Crystal record: Sn4SbAs3S2Te8 (Cm)

Sn4SbAs3S2Te8 was built from Sn2Sb2STe4 (P-3m1; itself a constructed crystal) by replacing 75% of the Sb by As in an ordered pattern.

How was it computed?
Structure relaxed by rev-vdW-DF2 in the program VASP. Also run on that structure: G0W0@PBE (VASP) and r2SCAN+rVV10 (VASP).

Computing times, on virtual CPUs of a shared Intel Xeon server
Method | k-points | One run
rev-vdW-DF2 (VASP) | 5×5×5 | 5.1 min on 16 CPUs
r2SCAN+rVV10 (VASP) | 5×5×5 | 9 min on 16 CPUs
HSE06 (VASP) | 3×3×3 | 26 min on 16 CPUs
G0W0@PBE (VASP) | 3×2×3 | 40 min on 16 CPUs
evGW@r2SCAN (VASP) | 2×2×2 | 68 min on 16 CPUs
One run is the wall time to compute the 18-atom cell from scratch, at fixed geometry with those k-points, plus any analysis of its bands, orbitals and charges, which differs between methods.

The G0W0@PBE gap is rough, as its basis and k-mesh aren't fully converged. Spin-orbit coupling is left out of the properties listed below, though the crystal holds Sb and Te. The formation energy's elemental references include the S8 molecule.

Where are the atoms?
The crystal is monoclinic (Cm). Its primitive cell in POSCAR format:
Sn4SbAs3S2Te8
1.0
-4.2109 0 0
0 7.3203 -0.0057
-2.1054 -3.6471 -16.8598
S Sn As Sb Te
2 4 3 1 8
Direct
0 0.011 0
0.5015 0.5078 0.9969
0.0494 0.275 0.9012
0.5499 0.7788 0.9001
0.9551 0.7097 0.0899
0.4509 0.2143 0.0982
0.161 0.8258 0.678
0.6629 0.3268 0.6743
0.3352 0.6576 0.3295
0.8389 0.1612 0.3223
0.2079 0.1267 0.5842
0.7063 0.6277 0.5875
0.7894 0.8676 0.4212
0.2874 0.3958 0.4251
0.3959 0.9336 0.2082
0.8933 0.4556 0.2135
0.6075 0.0633 0.785
0.1076 0.5618 0.7849

What does the calculation predict?
Band gap (eV): rev-vdW-DF2 gives 0.12, G0W0@PBE gives 0.21, r2SCAN+rVV10 gives 0.22
Formation energy (eV/atom): rev-vdW-DF2 gives −0.201
Volume per atom (Å³): rev-vdW-DF2 gives 28.88

The rev-vdW-DF2 gap is so narrow that the bands may be crossed or inverted. evGW@r2SCAN tends to overestimate gaps. The self-consistent evGW@r2SCAN in the program VASP gives a band gap of 0.26 eV.